Relaxed structures: Mn3Ti on amorphous ZrO2

The learned potential PET-MAD made the oxide and the electrode by melting and quenching. DFT then relaxed the atoms toward forces of 0.1 eV/Å.

A periodic stack of oxide and electrode (Mn68O84Ti22Zr42), relaxed in r2SCAN:
216
Lattice="10.5 0 0 0 10.5 0 0 0 24.5315" pbc="T T T"
Zr 1.925 8.095 0.027
Zr 9.571 0.187 0.221
Zr 2.003 2.574 0.207
Zr 7.437 2.935 0.449
Zr 9.64 5.643 0.432
O 0.28 9.102 0.387
O 3.167 4.171 0.712
O 0.929 6.486 0.818
O 3.572 6.667 0.892
O 5.664 9.788 0.958
O 3.359 1.342 1.175
O 0.627 3.97 1.201
O 0.672 1.306 1.267
O 6.132 7.223 1.263
O 2.985 9.213 1.339
O 5.863 4.456 1.454
O 8.323 9.412 1.499
O 8.555 4.313 1.621
O 6.046 1.872 1.664
O 8.577 1.519 1.758
O 9.039 6.782 1.98
Zr 2.198 5.367 2.06
Zr 4.478 8.067 2.285
Zr 6.94 0.131 2.454
Zr 2.255 0.317 2.626
Zr 7.201 5.949 2.56
Zr 10.132 2.72 2.656
Zr 9.463 8.458 3.117
Zr 5.346 3.159 3.166
O 0.776 9.403 3.213
O 2.88 7.037 3.294
O 3.565 4.415 3.383
O 5.436 6.659 3.603
O 5.712 9.335 3.567
O 1.216 1.803 3.708
O 3.825 1.769 3.693
O 0.924 4.372 3.674
O 6.91 4.347 3.881
O 8.412 10.04 3.991
O 7.903 7.287 4.066
O 3.248 9.775 4.066
O 6.311 1.442 4.207
O 9.087 2.539 4.409
O 0.098 7.201 4.441
Zr 2.487 3.067 4.708
Zr 1.886 8.281 4.825
Zr 4.205 5.81 5.057
Zr 4.644 0.433 5.193
Zr 6.383 8.043 5.154
Zr 8.18 1.023 5.396
O 4.808 3.826 5.354
Zr 0.119 5.361 5.368
O 2.199 5.978 5.567
O 4.255 7.916 5.612
Zr 7.079 4.197 5.969
O 6.182 6.077 6.025
O 1.28 9.869 6.005
O 6.538 10.015 6.011
O 2.996 1.502 6.055
O 1.081 3.37 6.254
O 8.874 5.14 6.394
O 7.181 2.328 6.689
O 9.494 0.652 6.847
Zr 1.02 1.173 6.979
Ti 1.892 6.636 7.402
Mn 4.383 8.039 7.467
Mn 1.604 8.966 7.584
Mn 3.715 1.498 7.837
Ti 6.34 9.382 7.843
Ti 6.089 6.427 7.967
Ti 1.449 4.07 8.072
Ti 6.086 1.845 8.221
Ti 9.496 5.917 8.239
Ti 9.143 0.053 8.723
Ti 4.46 3.838 8.719
Mn 4.142 10.078 8.71
Mn 3.715 6.159 8.914
Mn 0.21 8.154 8.957
Mn 8.171 8.163 9.163
Mn 2.803 8.323 9.26
Mn 0.042 2.165 9.537
Mn 1.311 6.238 9.742
Mn 1.76 10.476 9.747
Mn 2.194 2.396 9.817
Ti 7.907 4.115 9.898
Mn 4.314 1.313 10.141
Mn 0.147 4.211 10.2
Ti 5.376 8.059 10.182
Mn 7.197 6.508 10.273
Ti 6.448 0.217 10.449
Mn 2.614 4.608 10.444
Mn 5.306 5.272 10.683
Mn 10.1 9.491 10.694
Mn 5.977 3.004 10.763
Ti 9.517 6.593 11.01
Mn 8.726 1.245 11.101
Mn 3.346 6.782 11.117
Mn 1.425 8.065 11.094
Mn 7.997 9.064 11.148
Mn 3.735 9.601 11.261
Mn 0.423 1.215 11.455
Mn 3.929 3.202 11.553
Mn 2.851 1.146 11.813
Mn 9.538 4.088 12.062
Mn 7.446 2.561 12.235
Mn 7.49 5.271 12.245
Mn 1.177 5.796 12.27
Mn 1.488 9.826 12.299
Mn 5.255 1.295 12.5
Ti 1.57 3.321 12.52
Mn 3.61 5.156 12.602
Mn 5.584 6.684 12.552
Mn 5.485 9.025 12.59
Mn 7.844 7.901 12.921
Mn 10.499 8.047 12.947
Mn 7.35 0.128 13.031
Mn 9.656 10.123 13.089
Ti 2.903 7.668 13.317
Ti 5.635 3.92 13.471
Mn 9.336 6.181 13.532
Ti 9.647 2.072 13.558
Mn 3.507 10.179 13.671
Mn 1.485 1.031 13.752
Mn 3.672 2.221 13.993
Mn 8.168 4.105 14.209
Mn 0.044 4.44 14.314
Mn 2.362 5.092 14.454
Mn 7.059 6.394 14.481
Mn 5.359 0.288 14.634
Mn 7.194 2.064 14.58
Mn 4.597 5.758 14.707
Mn 0.824 6.707 14.747
Mn 6.975 9.028 14.673
Mn 1.131 9.312 14.652
Mn 4.982 7.993 14.838
Mn 8.528 0.451 15.203
Ti 9.199 8.452 15.205
Mn 1.399 2.723 15.265
Mn 0.137 0.674 15.511
Mn 2.852 8.525 15.647
Mn 3.647 3.643 15.695
Mn 6.58 4.441 15.739
Ti 2.852 0.47 16.013
Ti 9.183 5.772 16.115
Mn 2.966 6.563 16.247
Ti 5.465 2.207 16.323
Ti 9.414 2.837 16.42
Mn 1.187 4.519 16.365
Mn 6.16 6.859 16.411
Mn 5.146 9.462 16.447
Mn 6.991 0.203 16.537
Mn 0.711 7.511 16.799
Mn 4.787 4.96 16.918
Ti 0.215 9.726 17.501
O 2.143 0.202 17.894
O 6.372 1.4 17.922
O 9.92 6.385 17.878
O 2.149 7.013 17.981
Zr 1.638 2.232 18.065
O 6.811 7.016 18.276
O 10.088 2.384 18.387
O 8.202 3.838 18.417
O 1.511 4.33 18.36
Zr 7.003 9.03 18.445
O 4.955 9.646 18.487
Zr 3.02 8.857 18.589
O 9.037 9.149 18.722
O 4.772 4.909 18.783
Zr 10.071 4.578 19.029
Zr 6.75 5.13 19.045
Zr 2.962 5.604 19.213
Zr 8.025 1.848 19.32
O 3.34 2.193 19.415
O 1.085 9.11 19.466
Zr 4.964 1.007 19.584
Zr 10.088 7.627 19.555
O 6.191 2.805 19.848
O 6.965 0.013 20.125
O 3.755 7.345 20.098
O 8.724 6.003 20.189
O 0.979 6.235 20.238
O 9.412 0.794 20.545
O 3.342 9.885 20.584
O 0.061 3.87 20.831
O 2.804 4.502 20.938
O 1.347 1.513 20.958
O 6.399 5.159 21.086
O 8.155 2.77 21.327
Zr 1.234 10.048 21.312
O 10.025 8.613 21.424
O 4.818 1.618 21.548
Zr 2.992 2.577 21.53
Zr 8.406 9.803 21.589
O 7.318 8.043 21.822
Zr 6.193 3.217 21.905
Zr 10.019 2.286 22.009
Zr 1.227 5.308 22.016
Zr 3.916 8.134 21.951
Zr 7.888 6.098 22.144
O 10.409 0.345 22.842
O 2.283 9.12 22.81
O 1.364 3.374 22.939
O 4.446 3.927 22.898
O 9.868 5.502 22.909
O 2.522 6.677 22.869
O 5.069 9.526 23.023
O 5.308 6.954 23.184
O 2.967 1.407 23.293
O 7.064 4.48 23.526
O 7.936 10.026 23.53
O 6.277 1.89 23.625
O 9.131 2.337 23.922
Zr 4.728 0.71 24.129
O 8.135 6.909 24.071
Zr 6.679 8.399 24.096
Zr 4.822 5.28 24.32

A periodic stack of oxide and electrode (Mn68O84Ti22Zr42), relaxed in r2SCAN:
216
Lattice="10.5 0 0 0 10.5 0 0 0 24.3953" pbc="T T T"
Zr 4.007 0.064 0.209
Zr 6.748 8.548 0.213
Zr 8.065 1.894 0.254
Zr 3.789 3.543 0.435
O 7.674 3.905 0.837
O 7.176 0.038 0.879
O 10.397 5.011 0.858
O 2.029 2.747 1.092
O 5.976 6.789 1.109
Zr 9.833 6.862 1.116
O 9.968 2.434 1.246
O 4.963 9.112 1.277
O 2.269 0.092 1.428
O 4.685 1.73 1.418
O 2.448 7.719 1.583
O 4.051 4.984 1.805
O 8.16 8.386 1.947
O 10.423 10.358 1.997
Zr 4.261 7.335 2.23
O 7.794 1.872 2.476
Zr 8.871 3.794 2.567
Zr 8.404 10.262 2.589
Zr 1.215 1.825 2.674
O 8.633 5.871 2.687
O 0.047 7.678 2.892
Zr 1.605 9.02 2.862
Zr 5.574 1.456 3.226
O 0.092 3.277 3.604
O 3.584 8.804 3.62
O 2.762 2.856 3.704
O 5.749 3.312 3.788
Zr 3.817 4.602 3.811
O 6.735 10.397 3.843
O 2.441 6.014 4.009
O 5.098 6.356 3.99
O 1.567 0.323 4.106
Zr 8.937 7.252 4.089
O 9.166 9.566 4.532
O 8.286 3.892 4.58
O 4.264 1.014 4.813
O 7.337 7.883 5.129
O 1.285 8.578 5.123
O 9.932 6.072 5.432
Zr 3.328 9.748 5.407
Zr 10.095 3.717 5.621
Zr 6.544 3.61 5.73
Zr 1.555 6.554 5.709
O 10.011 1.649 5.765
O 4.43 4.017 5.763
O 1.654 4.22 5.836
Zr 5.558 7.122 5.824
Zr 7.314 9.94 5.814
Zr 2.927 2.428 5.901
Zr 0.179 10.201 5.915
O 5.327 9.312 6.017
O 7.09 1.607 6.101
O 3.478 7.49 6.119
O 6.777 5.536 6.499
O 1.961 0.638 6.598
O 8.941 10.014 7.207
O 8.637 3.715 7.299
Ti 8.827 1.672 7.432
Ti 8.603 5.757 7.57
Mn 4.311 3.67 7.652
Mn 1.702 4.399 7.722
Mn 6.069 1.709 7.848
Ti 5.242 9.816 7.962
Ti 3.401 7.612 8.052
Mn 2.64 10.272 8.155
Mn 1.193 1.758 8.328
Mn 5.696 5.561 8.298
Mn 10.275 3.867 8.478
Mn 1.192 6.406 8.574
Mn 6.463 7.93 8.639
Ti 9.318 8.496 8.725
Mn 3.914 1.384 8.808
Mn 7.768 0.08 8.89
Mn 3.595 5.245 9.049
Ti 7.586 3.425 9.245
Mn 1.478 8.87 9.222
Mn 2.619 3.081 9.486
Mn 9.697 1.45 9.661
Mn 5.081 3.259 9.716
Mn 7.579 6.489 9.704
Mn 9.596 5.521 9.92
Mn 5.915 1.059 10.056
Mn 5.088 7.126 10.203
Mn 1.478 5.065 10.397
Ti 3.927 9.64 10.417
Ti 1.585 0.698 10.468
Mn 2.844 7.12 10.472
Mn 0.252 3.154 10.643
Mn 5.891 5.094 10.614
Mn 0.484 7.257 10.67
Ti 6.96 9.118 10.654
Mn 9.775 9.591 10.779
Mn 7.909 1.019 11.08
Mn 3.874 1.851 11.275
Mn 8.873 7.416 11.433
Mn 8.715 3.172 11.524
Ti 3.607 4.681 11.642
Mn 7.845 5.117 11.683
Mn 1.869 8.869 11.685
Mn 6.19 2.941 11.787
Mn 10.081 1.188 12.055
Mn 1.905 2.818 12.053
Mn 6.585 7.056 12.13
Ti 10.329 5.254 12.409
Ti 5.655 0.414 12.532
Mn 2.092 6.553 12.534
Mn 2.987 0.373 12.748
Ti 4.436 7.953 12.669
Mn 0.103 7.911 12.914
Mn 5.537 5.145 13.04
Ti 8.478 9.63 13.073
Mn 0.674 10.133 13.087
Mn 8.072 1.628 13.389
Mn 10.123 3.063 13.544
Ti 4.279 2.798 13.77
Ti 7.494 4.074 13.896
Ti 8.425 6.839 13.952
Mn 1.63 1.94 14.113
Mn 1.757 4.359 14.053
Mn 3.526 5.779 14.075
Mn 6.335 9.131 14.159
Ti 2.366 8.486 14.347
Mn 10.018 0.975 14.522
Mn 4.129 0.096 14.626
Mn 5.973 6.692 14.588
Mn 6.352 1.546 14.667
Mn 0.726 6.534 14.659
Mn 10.087 8.853 15.101
Mn 9.933 4.691 15.185
Mn 1.532 10.461 15.392
Mn 5.354 4.536 15.533
Mn 4.712 8.34 15.53
Mn 7.99 10.429 15.495
Mn 3.142 3.85 15.667
Ti 8.532 2.545 16.009
Mn 0.467 2.813 15.956
Mn 7.788 5.614 16.082
Mn 3.62 6.46 16.181
Mn 9.684 6.717 16.308
Mn 5.703 10.226 16.327
Mn 2.578 1.865 16.414
Ti 7.429 8.231 16.389
Mn 9.911 0.017 16.506
Ti 4.968 1.967 16.643
Mn 3.134 10.123 16.66
Ti 1.313 8.22 16.859
Mn 5.558 6.302 16.96
O 2.396 6.734 17.543
O 1.403 2.806 17.656
Zr 1.09 5.034 17.66
O 8.192 2.42 17.995
O 10.48 6.928 17.995
O 5.732 0.499 18.127
O 5.42 3.13 18.129
Zr 7.772 0.225 18.225
Zr 7.09 4.251 18.26
O 7.572 8.665 18.286
O 10.036 0.115 18.449
O 2.503 9.371 18.395
Zr 10.207 2.304 18.782
O 5.422 5.89 18.856
Zr 8.692 7.176 19.016
O 10.389 4.303 19.226
Zr 3.654 7.146 19.167
Zr 4.028 0.164 19.292
Zr 4.037 3.842 19.449
O 2.527 5.208 19.448
O 3.172 1.989 19.598
O 8.033 5.373 19.776
Zr 0.914 9.612 20.011
O 9.946 8.2 20.249
O 4.789 8.771 20.218
O 8.053 0.033 20.524
O 0.56 1.232 20.479
O 8.896 2.575 20.5
O 2.143 7.843 20.506
O 5.848 3.896 20.561
O 5.385 0.842 20.842
O 7.439 7.67 20.782
O 2.678 10.34 21.011
Zr 6.256 6.012 21.111
O 4.138 6.298 21.06
Zr 9.385 4.362 21.308
O 3.501 3.611 21.447
Zr 6.486 9.567 21.373
Zr 2.264 1.931 21.614
O 0.92 3.693 21.787
Zr 2.201 5.471 21.785
Zr 9.281 1.065 21.863
O 10.416 6.092 21.945
Zr 5.541 2.507 22.049
O 0.045 9.743 22.04
Zr 3.42 8.439 22.098
O 7.626 4.981 22.298
Zr 9.463 7.947 22.307
O 7.156 1.598 22.797
O 5.908 6.9 22.907
O 7.82 9.113 22.884
O 2.537 6.969 23.005
O 9.324 3.017 23.058
O 5.175 9.509 23.06
O 3.914 1.726 23.196
O 1.137 1.501 23.257
O 2.567 9.622 23.529
O 5.407 3.951 23.629
O 2.413 4.446 23.671
O 9.352 0.534 23.883
Zr 0.596 3.464 24.096
O 8.325 6.882 24.124
Zr 6.779 5.43 24.184
O 0.001 8.269 24.157
Zr 0.692 10.213 24.27

A periodic stack of oxide and electrode (Mn68O84Ti22Zr42), relaxed in r2SCAN:
216
Lattice="10.5 0 0 0 10.5 0 0 0 24.394" pbc="T T T"
O 3.86 2.711 0.019
O 4.375 9.764 0.005
Zr 6.53 6.202 0.087
Zr 3.595 7.864 0.148
O 0.652 0.343 0.273
O 9.115 3.768 0.294
Zr 1.213 5.38 0.287
Zr 7.661 2.162 0.357
Zr 1.927 1.921 0.648
O 5.913 1.097 0.705
O 8.418 0.356 0.906
O 6.579 4.102 1.027
O 1.692 7.348 0.994
O 6.75 8.362 0.956
O 4.656 6.088 1.08
O 8.08 6.308 1.465
Zr 4.669 3.747 1.612
O 2.279 4.07 1.602
O 3.134 0.736 1.823
O 9.391 8.761 1.786
O 0.12 5.582 2.061
Zr 5.005 10.406 2.062
Zr 8.729 4.528 2.212
O 3.998 8.493 2.216
Zr 9.849 0.45 2.333
O 0.822 1.85 2.428
O 8.413 2.372 2.374
Zr 0.541 7.692 2.744
O 5.133 2.218 2.81
Zr 7.639 7.991 2.95
O 0.946 9.653 3.109
Zr 4.14 6.689 3.164
O 6.19 6.643 3.256
O 6.569 9.786 3.354
O 4.237 4.599 3.455
Zr 1.422 4.279 3.599
Zr 2.252 0.704 3.713
O 2.05 6.561 3.749
O 10.003 3.86 3.829
O 7.378 4.354 3.882
O 9.426 7.453 4.005
O 2.622 2.663 4.117
O 9.301 0.764 4.29
O 4.106 0.333 4.438
Zr 8.342 2.629 4.554
Zr 4.673 2.765 4.741
O 6.59 1.629 5.159
Zr 6.475 5.838 5.179
O 4.448 6.779 5.158
O 7.159 8.014 5.151
Zr 6.523 10.095 5.468
O 1.412 0.466 5.578
O 1.778 4.707 5.571
O 5.493 4.258 5.978
O 8.324 5.666 6.014
Zr 2.609 6.57 6.102
O 9.298 2.662 6.338
Zr 8.977 7.564 6.263
Zr 10.1 0.769 6.465
O 8.403 9.882 6.481
O 3.869 2.22 6.561
O 0.532 7.184 6.551
O 2.892 8.627 6.711
Zr 3.118 0.36 6.835
O 5.138 10.053 6.944
Mn 1.705 4.14 7.297
Ti 5.353 4.532 7.918
Mn 8.109 5.473 7.891
Ti 1.292 8.536 7.862
Mn 9.906 3.25 8.129
Mn 3.255 2.88 8.246
Ti 0.263 5.985 8.297
Mn 3.034 5.4 8.448
Ti 4.181 8.567 8.367
Ti 8.436 9.583 8.495
Mn 6.848 6.951 8.635
Mn 1.179 2.075 8.688
Mn 5.666 0.134 8.784
Mn 0.367 10.484 8.831
Mn 7.471 3.069 8.906
Mn 3.064 0.703 9.541
Mn 9.233 1.519 9.479
Mn 4.933 6.625 9.635
Mn 9.229 4.571 9.829
Mn 2.41 6.893 9.846
Mn 8.754 6.977 9.834
Mn 6.386 8.95 9.837
Mn 1.427 4.304 9.897
Ti 5.191 2.535 10.018
Mn 0.064 8.289 9.953
Mn 2.407 9.176 9.972
Mn 6.853 5.052 10.084
Mn 7.285 0.796 10.183
Mn 2.366 2.343 10.743
Mn 3.724 4.435 10.666
Mn 0.062 2.77 10.821
Mn 4.751 10.46 10.848
Mn 0.708 0.504 10.934
Mn 0.36 5.947 10.943
Mn 8.847 9.606 10.864
Mn 7.874 3.117 11.044
Mn 4.175 8.309 11.326
Mn 5.057 5.991 11.681
Ti 7.02 7.485 11.731
Mn 1.426 8.102 11.74
Mn 8.395 5.438 12.042
Mn 2.663 10.349 12.013
Mn 5.905 3.949 12.064
Mn 2.759 6.332 12.114
Mn 9.589 7.717 12.076
Mn 6.694 9.758 12.168
Ti 9.042 1.236 12.327
Ti 6.244 1.47 12.454
Mn 9.893 3.941 12.493
Mn 1.902 4.279 12.467
Ti 3.732 2.192 12.644
Mn 0.394 9.842 12.749
Mn 1.086 1.971 13.054
Mn 4.075 4.686 13.308
Mn 8.581 9.297 13.354
Mn 7.713 3.295 13.493
Ti 0.429 6.3 13.52
Mn 2.644 8.369 13.511
Mn 4.703 9.962 13.53
Mn 4.646 7.208 13.674
Ti 6.535 5.59 13.918
Mn 8.587 7.139 14.171
Mn 6.438 8.461 14.22
Ti 2.379 0.332 14.497
Mn 10.184 0.31 14.54
Mn 5.591 3.072 14.535
Mn 0.71 4.041 14.533
Mn 9.448 2.582 14.639
Mn 8.993 4.99 14.57
Mn 2.925 3.201 14.683
Mn 2.554 6 14.732
Ti 7.521 0.866 14.799
Mn 0.617 8.444 14.874
Mn 4.766 1.056 15.01
Mn 4.509 5.297 15.496
Ti 3.558 8.398 15.741
Mn 0.931 2.075 15.807
Ti 8.663 8.932 15.862
Ti 7.583 3.97 16.158
Ti 6.275 7.064 16.262
Ti 5.832 9.713 16.305
Mn 1.544 7.277 16.362
Mn 9.068 1.541 16.479
Mn 4.509 3.367 16.477
Ti 9.763 6.32 16.518
Mn 2.819 1.688 16.602
Ti 2.081 4.438 16.706
Ti 0.922 10.103 16.675
Mn 10.219 3.902 16.789
O 7.672 10.492 16.973
Mn 3.456 10.333 17.331
Zr 6.138 1.722 17.5
O 8.388 7.809 17.542
O 7.973 2.554 17.688
O 8.578 5.085 17.786
O 5.834 6.57 18.114
O 0.737 7.106 18.169
O 5.366 10.409 18.305
O 4.609 2.768 18.511
O 2.594 4.9 18.543
Zr 4.667 4.877 18.548
O 0.124 9.93 18.466
Zr 4.838 8.392 18.774
O 0.004 3.453 18.884
Zr 8.533 9.736 18.885
Zr 7.742 6.596 19.149
O 3.226 9.888 19.248
Zr 0.794 5.38 19.337
Zr 0.63 1.42 19.407
Zr 8.462 3.537 19.37
Zr 1.577 8.632 19.431
O 6.702 4.7 19.67
O 9.064 1.212 19.776
O 3.317 7.396 19.791
Zr 4.348 1.123 19.918
O 2.475 1.926 20.082
O 6.41 2.014 20.144
O 8.961 8.059 20.101
O 9.288 5.504 20.329
O 6.208 7.644 20.27
O 7.297 9.964 20.437
O 0.952 10.156 20.838
O 4.396 5.064 20.93
O 0.997 7.173 20.877
O 1.792 4.813 21.144
O 0.407 2.459 21.363
O 8.21 3.328 21.376
Zr 7.73 1.141 21.526
Zr 5.98 3.848 21.495
Zr 3.041 6.429 21.626
O 4.872 10.34 21.591
O 4.322 2.474 21.662
Zr 9.625 7.108 21.846
Zr 2.337 2.984 21.851
Zr 6.168 8.703 21.953
Zr 9.773 3.542 22.724
O 2.493 8.448 22.833
Zr 1.227 9.954 22.836
O 6.451 2.212 22.903
O 6.621 5.035 22.903
O 7.746 7.5 22.942
O 2.534 1.088 23.037
O 4.983 7.374 23.019
O 10.033 8.746 23.042
O 7.232 10.141 22.992
O 10.243 5.641 23.145
O 8.989 1.703 23.152
Zr 4.723 1.046 23.371
O 2.793 5.886 23.558
O 1.2 3.422 23.654
Zr 8.384 9.064 24.341

A periodic stack of oxide and electrode (Mn68O84Ti22Zr42), relaxed in r2SCAN:
216
Lattice="10.5 0 0 0 10.5 0 0 0 24.955" pbc="T T T"
O 4.501 2.233 0.076
Zr 6.909 5.457 0.306
Zr 9.768 3.8 0.45
Zr 8.625 8.891 0.448
O 2.422 0.208 0.479
Zr 3.549 7.126 0.462
O 4.692 8.87 0.648
O 1.034 2.516 0.723
O 8.424 2.063 0.782
O 1.759 8.02 1.041
Zr 6.367 1.977 1.244
O 0.686 4.973 1.185
O 10.356 10.272 1.197
O 5.156 6.063 1.255
O 7.141 7.713 1.302
O 6.244 3.948 1.736
O 9.669 7.69 1.681
O 3.144 3.685 1.812
O 8.372 5.236 1.829
O 7.765 10.11 1.938
O 5.062 0.709 2.134
Zr 1.759 9.732 2.184
Zr 0.818 6.539 2.349
Zr 5.866 9.252 2.374
O 3.085 6.571 2.495
Zr 9.345 1.055 2.562
O 9.771 3.099 2.651
Zr 4.464 4.832 2.756
Zr 1.464 3.107 2.944
O 1.063 0.95 3.167
O 7.423 1.907 3.204
Zr 8.154 7.134 3.161
O 3.626 9.383 3.284
Zr 7.735 3.991 3.421
O 6.108 7.811 3.736
O 1.561 4.987 3.761
O 1.234 8.333 3.768
O 9.99 6.407 3.915
O 5.701 3.773 4.07
O 3.317 2.533 4.154
O 6.134 10.325 4.346
Zr 4.161 0.731 4.365
Zr 3.145 7.388 4.419
O 7.535 5.685 4.453
O 9.329 0.795 4.619
O 4.098 5.591 4.653
O 8.501 8.476 4.672
O 0.636 2.958 4.92
Zr 7.504 1.403 5.29
O 8.017 3.373 5.453
Zr 10.305 7.874 5.455
O 2.665 0.168 5.673
Zr 0.676 1.08 5.741
Zr 0.868 4.803 5.73
Zr 6.415 8.676 5.711
Zr 4.569 3.77 5.763
O 4.383 8.17 5.803
O 5.339 1.769 5.872
O 1.729 6.841 5.859
O 2.685 4.115 6.415
O 9.784 6.011 6.443
O 0.187 9.658 6.386
Zr 7.828 5.168 6.684
O 7.248 10.422 6.739
O 7.405 7.274 6.835
O 5.66 5.053 6.963
Ti 3.479 9.414 7.022
Ti 5.421 0.639 7.58
Mn 1.659 7.393 7.791
Mn 10.348 2.062 8.219
Ti 2.315 3.622 8.214
Ti 4.561 6.416 8.205
Ti 0.409 9.873 8.328
Ti 8.13 0.443 8.448
Mn 10.037 6.193 8.37
Mn 6.239 4.3 8.681
Ti 7.524 7.843 8.686
Mn 0.065 4.174 8.905
Mn 8.385 2.795 9.069
Mn 5.132 8.565 9.103
Mn 2.723 8.441 9.235
Mn 3.618 0.185 9.274
Mn 6.136 2.224 9.297
Mn 3.863 2.296 9.292
Mn 1.456 1.665 9.496
Mn 8.479 5.099 9.587
Ti 2.062 5.962 9.595
Mn 0.215 7.935 9.717
Mn 6.167 10.165 10.036
Mn 6.428 6.031 10.14
Mn 10.008 1.043 10.599
Mn 8.403 9.591 10.64
Mn 1.622 10.087 10.558
Ti 4.239 4.22 10.663
Mn 4.234 7.028 10.655
Mn 8.791 7.16 10.684
Mn 1.692 3.612 10.844
Mn 7.792 1.225 10.915
Mn 9.733 3.368 10.991
Mn 0.057 5.622 11.007
Mn 5.2 1.417 11.249
Ti 6.986 3.612 11.167
Mn 6.433 7.95 11.239
Mn 3.988 9.579 11.171
Mn 2.92 1.536 11.415
Mn 1.942 7.766 11.433
Mn 10.392 9.137 11.672
Mn 2.641 5.7 12.09
Mn 0.852 1.641 12.327
Mn 5.449 5.812 12.294
Ti 8.341 5.53 12.544
Ti 6.422 9.899 12.645
Mn 0.105 6.969 12.736
Mn 8.484 8.27 12.77
Mn 1.884 9.808 12.843
Mn 6.645 1.597 12.888
Mn 8.826 2.834 12.938
Ti 4.051 8.062 12.956
Ti 9.319 0.272 13.14
Mn 2.905 3.323 13.107
Ti 0.557 4.282 13.222
Ti 3.86 0.851 13.524
Mn 6.46 7.505 13.655
Ti 5.87 3.464 13.771
Mn 4.02 5.293 13.861
Mn 1.988 6.861 14.077
Mn 0.133 8.612 14.499
Mn 1.148 0.472 14.69
Mn 8.539 4.123 14.712
Mn 6.552 5.606 14.674
Mn 8.616 6.991 14.677
Mn 7.854 1.675 14.848
Mn 1.976 2.608 14.846
Mn 7.881 9.365 14.813
Mn 5.29 9.477 14.813
Mn 10.184 2.256 14.851
Mn 2.68 9.092 14.956
Mn 0.025 5.991 15.147
Mn 5.754 1.017 15.245
Mn 4.242 7.142 15.205
Mn 2.356 4.976 15.31
Mn 4.016 3.042 15.544
Mn 9.551 0.192 15.844
Mn 3.258 0.628 15.998
Mn 6.675 7.848 15.974
Mn 0.291 4.038 16.078
Mn 6.661 3.172 16.306
Mn 9.551 8.449 16.316
Ti 4.931 5.319 16.505
Ti 8.069 5.522 16.665
Ti 1.645 7.287 16.734
Mn 1.242 9.8 16.7
Mn 8.571 2.685 16.799
Ti 7.27 0.049 16.9
Ti 4.431 9.101 16.857
Mn 4.692 1.997 17.15
O 0.237 8.274 17.785
O 0.866 3.845 17.901
Zr 2.82 3.994 18.312
O 4.411 5.395 18.525
O 2.184 6.798 18.547
O 8.256 5.523 18.579
O 3.596 2.169 18.68
O 7.754 0.038 18.841
Zr 9.912 0.456 18.757
O 8.878 2.349 18.792
O 4.237 9.013 18.769
Zr 2.696 0.303 18.86
Zr 9.768 4.248 19
Zr 6.389 5.29 19.247
Zr 6.197 9.33 19.548
Zr 3.875 7.152 19.713
O 6.082 7.22 19.679
O 1.028 1.42 19.836
Zr 0.651 7.727 19.828
O 10.357 5.91 20.03
O 5.579 0.608 20.146
O 9.958 9.405 20.107
Zr 7.181 1.724 20.243
O 6.297 3.592 20.243
O 2.171 9.311 20.213
O 2.319 4.007 20.399
O 9.752 3.646 21.048
O 2.321 7.021 21.097
O 7.464 8.827 21.128
O 4.748 5.743 21.254
O 4.708 8.414 21.332
Zr 1.114 2.864 21.449
O 7.542 5.639 21.529
O 8.564 0.843 21.582
O 10.217 7.511 21.931
Zr 6.374 7.331 22.016
Zr 9.652 5.561 22.133
Zr 9.208 9.317 22.097
O 6.55 2.203 22.189
Zr 2.714 9.045 22.154
Zr 5.897 4.135 22.347
Zr 2.933 5.603 22.485
O 1.058 4.768 22.635
O 0.93 9.917 22.834
O 3.99 3.827 22.87
O 3.866 10.454 22.875
O 1.914 2.08 23.196
O 3.133 7.521 23.445
Zr 7.967 1.647 23.499
O 7.983 8.141 23.539
O 5.888 6.07 23.603
O 9.864 2.485 23.67
O 9.152 10.416 23.945
O 9.015 5.252 24.105
O 6.928 3.627 24.194
Zr 0.625 0.806 24.312
O 6.474 0.61 24.596
O 2.959 5.32 24.589
Zr 4.38 0.217 24.687
Zr 2.856 3.296 24.703
